Relaxed surfaces of HgSnIn2S4Se2 (I41/amd)

Miller indices refer to the conventional cell with roughly a = 7.8 Å, c = 32.9 Å. A slab's termination, or an adsorbate's site, needn't be the most stable one. Unless it was free, the lattice is the bulk crystal's, which may come from another functional.

A (001) slab (4 Hg, 8 In, 16 S, 8 Se and 4 Sn atoms), relaxed in r2SCAN+rVV10:
40
Lattice="7.8193 0 0 0 7.8193 0 0 0 28.1514" pbc="T T F"
Se 1.731 1.955 6.773
Se 6.089 1.955 6.773
S 1.776 5.864 7.434
S 6.043 5.864 7.434
In 0 0.023 7.504
In 0 3.886 7.504
Hg 3.91 1.955 8.16
S 3.91 4.051 9.927
Sn 2.026 5.864 9.932
Sn 5.793 5.864 9.932
S 3.91 7.678 9.927
S 0 4.12 10.018
S 0 7.609 10.018
Hg 0 1.955 11.378
S 2.062 5.864 12.445
S 5.757 5.864 12.445
In 3.91 4.042 12.621
In 3.91 7.687 12.621
Se 2.134 1.955 12.792
Se 5.686 1.955 12.792
Se 3.91 0.179 15.36
Se 3.91 3.731 15.36
In 1.823 1.955 15.53
In 5.997 1.955 15.53
S 0 0.108 15.707
S 0 3.802 15.707
Hg 3.91 5.864 16.774
S 1.745 5.864 18.134
S 6.074 5.864 18.134
Sn 0 0.072 18.219
S 1.813 1.955 18.225
S 6.006 1.955 18.225
Sn 0 3.838 18.219
Hg 3.91 1.955 19.991
In 1.978 5.864 20.647
In 5.841 5.864 20.647
S 0 4.088 20.717
S 0 7.641 20.717
Se 3.91 4.134 21.378
Se 3.91 7.595 21.378

A (112) slab (8 Hg, 16 In, 32 S, 16 Se and 8 Sn atoms), relaxed in r2SCAN+rVV10 with the first 34 atoms held:
80
Lattice="11.0582 0 0 0 17.3381 0 0 0 24.6714" pbc="T T F"
S 11.004 2.405 10.542
In 8.405 2.606 10.549
S 5.583 11.074 10.542
In 8.182 11.275 10.549
Hg 9.676 6.946 10.669
Hg 6.911 15.615 10.669
Se 5.654 2.612 10.8
Se 10.934 11.281 10.8
In 5.418 5.253 11.44
In 0.111 13.922 11.44
Se 8.169 5.096 11.636
S 2.819 5.417 11.556
Se 8.418 13.765 11.636
S 2.711 14.086 11.556
S 5.392 7.773 12.261
S 0.137 16.442 12.261
Sn 2.765 7.787 12.41
Sn 2.765 16.456 12.41
S 0.137 7.802 12.56
S 5.392 16.471 12.56
Se 8.169 1.81 13.184
Se 8.418 10.479 13.184
S 2.819 1.489 13.265
S 2.711 10.158 13.265
In 5.418 1.653 13.381
In 0.111 10.322 13.381
Se 5.654 4.294 14.02
Se 10.934 12.963 14.02
Hg 6.911 8.629 14.152
Hg 9.676 17.298 14.152
In 8.405 4.3 14.271
S 11.004 4.501 14.278
In 8.182 12.969 14.271
S 5.583 13.17 14.278
Sn 8.528 0.891 7.213
Sn 8.059 9.56 7.213
S 0.049 0.912 7.343
S 5.48 9.581 7.343
Se 2.583 3.776 7.573
Se 2.946 12.445 7.573
S 8.489 3.334 8.045
S 8.099 12.003 8.045
In 11.041 3.473 8.289
In 5.546 12.142 8.289
Se 0.079 6.191 8.544
Se 5.45 14.86 8.544
S 5.269 6.261 9.004
S 0.26 14.93 9.004
In 2.658 5.998 9.114
In 2.871 14.667 9.114
Hg 3.562 2.258 9.318
Hg 1.967 10.927 9.318
Sn 0.079 0.018 9.714
S 8.519 0.084 9.745
Sn 5.451 8.687 9.714
S 8.069 8.753 9.745
S 2.842 8.617 9.922
S 2.687 17.286 9.922
S 2.562 6.971 14.877
S 2.967 15.641 14.877
S 8.345 6.703 15.166
Sn 10.851 6.916 15.172
S 8.242 15.372 15.166
Sn 5.736 15.585 15.172
Hg 3.541 4.772 15.481
Hg 1.988 13.441 15.481
In 2.78 0.837 15.686
In 2.749 9.506 15.686
S 5.387 0.697 15.794
S 0.142 9.366 15.794
Se 0.155 0.583 16.259
Se 5.374 9.252 16.259
In 0.242 3.182 16.431
In 5.287 11.851 16.431
Se 2.757 3.086 17.191
Se 2.772 11.755 17.191
S 0.122 6.237 17.558
S 5.407 14.906 17.558
S 9.91 4.63 17.815
S 6.677 13.299 17.815

A (211) slab (12 Hg, 24 In, 48 S, 24 Se and 12 Sn atoms), relaxed in r2SCAN+rVV10 with the first 48 atoms held:
120
Lattice="17.3381 0 0 -5.2896 16.6652 0 0 0 26.5699" pbc="T T F"
S 7.513 10.675 11.18
In 4.371 3.074 11.498
S 13.032 12.3 11.549
S 6.892 3.84 11.795
S 4.363 12.209 11.808
Hg 0.842 0.267 11.858
S 15.589 4.122 11.894
In -1.802 13.112 11.862
In 0.771 4.905 12.142
Se 3.413 5.586 12.132
In 6.867 13.038 12.072
Se 9.357 14.142 12.21
S 12.289 5.807 12.284
Se 0.688 14.059 12.445
Sn 14.693 6.498 12.585
Se 6.071 15.602 12.724
S -0.24 7.19 12.885
Se 8.636 7.41 13.037
In 11.277 8.092 13.027
Se -2.598 15.52 12.959
In -0.108 16.623 13.097
S 13.797 8.875 13.275
Hg 11.207 12.729 13.311
In 8.561 16.549 13.307
S 7.686 0.787 13.361
S 5.157 9.156 13.374
S 16.355 0.696 13.62
In 7.677 9.922 13.671
S 4.536 2.321 13.989
S 13.205 2.285 14.091
Se 10.318 10.447 14.106
S 1.856 10.714 14.125
Hg 4.301 6.868 14.18
Sn 6.906 3.109 14.323
Sn 15.575 3.109 14.323
Sn 4.261 11.442 14.323
S 6.666 12.169 14.522
Se -1.796 12.436 14.541
Hg 4.221 16.015 14.466
S 0.607 3.933 14.556
S 9.276 3.897 14.658
S 14.795 5.522 15.027
In 0.845 12.961 14.976
S 6.126 5.431 15.285
In -0.039 6.334 15.339
Hg -2.685 10.154 15.336
S 3.365 13.727 15.272
S 12.063 14.009 15.371
S 4.223 9.803 7.171
S 9.074 2.296 7.345
Se -0.195 9.603 7.286
In 2.126 10.376 8.24
S 10.716 12.808 8.305
Se 12.77 4.634 8.423
S 5.249 11.12 8.392
Se 1.334 12.806 8.429
S 7.382 2.568 8.492
S 13.773 10.882 8.46
In -1.11 11.651 8.797
In 10.299 3.694 8.907
Hg -0.416 7.712 8.983
Se 9.426 6.12 9.146
Se 1.139 5.741 9.316
Sn 12.838 13.324 9.291
S -2.098 13.989 9.335
Se 6.988 14.186 9.369
In 9.608 14.623 9.602
S 5.631 7.608 9.715
S 3.497 15.935 9.739
S 11.951 15.656 9.805
In 11.914 6.649 9.94
In 3.196 7.125 10.041
S 14.617 7.485 10.145
Hg 13.825 3.151 10.199
In 5.918 16.505 10.262
Se 13.81 0.645 10.536
S 11.442 9.061 10.614
S 2.621 9.464 10.608
Sn 5.17 9.986 10.595
Hg 2.565 13.707 10.577
S 5.317 0.816 10.667
Sn 7.819 1.402 10.661
Sn 13.846 9.878 10.76
Se 1.792 2.631 10.932
Hg 7.417 6.201 10.908
S 10.265 2.226 10.956
S -1.119 10.711 11.173
In 8.736 6.225 15.565
In -2.719 14.791 15.551
Se 11.217 7.329 15.705
Se -0.097 15.53 15.74
S 8.747 15.734 15.812
Sn 11.134 16.543 16.133
S 1.558 0.45 16.151
Se 2.433 7.144 16.152
Hg 12.544 5.248 16.309
In 1.357 9.558 16.269
In 13.034 1.367 16.427
Se 10.451 0.425 16.73
Se -0.986 8.496 16.669
In 10.494 10.226 16.749
S 6.893 2.232 16.807
S 15.588 2.186 16.76
S 4.191 10.626 16.825
In 9.618 2.908 16.947
Hg 6.41 9.891 17.062
S 12.896 10.649 17.207
Se 8.451 8.597 17.269
S 1.027 11.878 17.388
Hg 4.903 0.644 17.62
Sn 12.125 13.078 17.634
Sn 6.165 4.521 17.78
Sn 3.315 12.931 17.775
Se 12.126 3.38 17.937
S 8.664 5.079 17.952
S 9.925 12.233 18.103
S -2.894 13.843 18.083
S 11.335 15.579 18.515
In -3.599 16.264 18.529
Se 3.474 0.998 19.641

A (110) slab (8 Hg, 16 In, 32 S, 16 Se and 8 Sn atoms), relaxed in r2SCAN+rVV10 with the first 38 atoms held:
80
Lattice="11.0582 0 0 -5.5291 16.4329 0 0 0 25.3982" pbc="T T F"
Se 2.64 2.797 11.192
Se 0.125 5.419 11.192
S 8.157 8.278 11.18
In -2.876 10.928 11.205
In 0.111 13.721 11.205
S 0.137 16.372 11.18
Sn 8.294 0 11.317
Sn 5.529 8.216 11.317
S 5.583 10.735 11.263
S 2.711 13.914 11.263
S 8.348 2.519 11.371
In -0.111 2.712 11.428
In 2.876 5.505 11.428
S 5.475 5.698 11.371
Se -0.125 11.014 11.441
Se -2.64 13.635 11.441
S 10.921 0.061 11.454
S 2.902 8.155 11.454
Hg 4.147 1.353 12.699
Hg -1.382 6.863 12.699
S 8.431 0.061 13.944
S 5.392 8.155 13.944
S -0.054 2.519 14.027
In 8.405 2.712 13.97
In 5.418 5.505 13.97
S 2.819 5.698 14.027
Se -2.64 11.014 13.957
Se -0.125 13.635 13.957
Sn 0 0 14.081
Sn 2.765 8.216 14.081
S 2.711 10.735 14.135
S 5.583 13.914 14.135
Se 5.654 2.797 14.206
Se 8.169 5.419 14.206
S 0.137 8.278 14.218
In 0.111 10.928 14.193
In -2.876 13.721 14.193
S -2.902 16.372 14.218
Se 0.452 3.175 7.566
S 5.351 2.201 7.966
S 8.625 5.885 8.007
Se 5.449 13.488 8.01
Hg 9.933 1.426 8.138
Se 2.889 11.044 8.063
S -0.15 8.364 8.35
S 2.625 0.123 8.493
In 2.969 2.826 8.536
In 0.055 5.864 8.536
S -2.93 10.697 8.526
S 0.199 14.051 8.517
Se 2.769 5.546 8.611
Sn -2.703 8.187 8.693
S 5.674 8.186 8.733
In 5.504 10.802 8.746
S 2.729 16.33 8.726
Sn -0.518 16.399 8.745
In 2.926 13.607 8.793
Hg 1.467 9.697 9.776
Hg -4.314 14.788 9.799
Hg 6.744 9.861 15.599
Hg 1.467 14.953 15.622
In 2.926 11.043 16.606
S 0.145 0.031 16.665
Sn 2.826 0.03 16.705
Sn -0.518 8.251 16.653
S 2.729 8.319 16.672
In 5.504 13.847 16.652
Se 8.298 2.67 16.787
In 5.584 2.352 16.862
In 8.498 5.391 16.862
S 8.154 8.094 16.905
S 0.199 10.598 16.881
S -2.93 13.952 16.872
S -0.15 16.285 17.048
Hg 4.404 6.791 17.26
Se 2.889 13.605 17.336
S 3.096 2.332 17.391
S -0.178 6.015 17.432
Se 5.449 11.162 17.388
Se 5.981 5.041 17.832
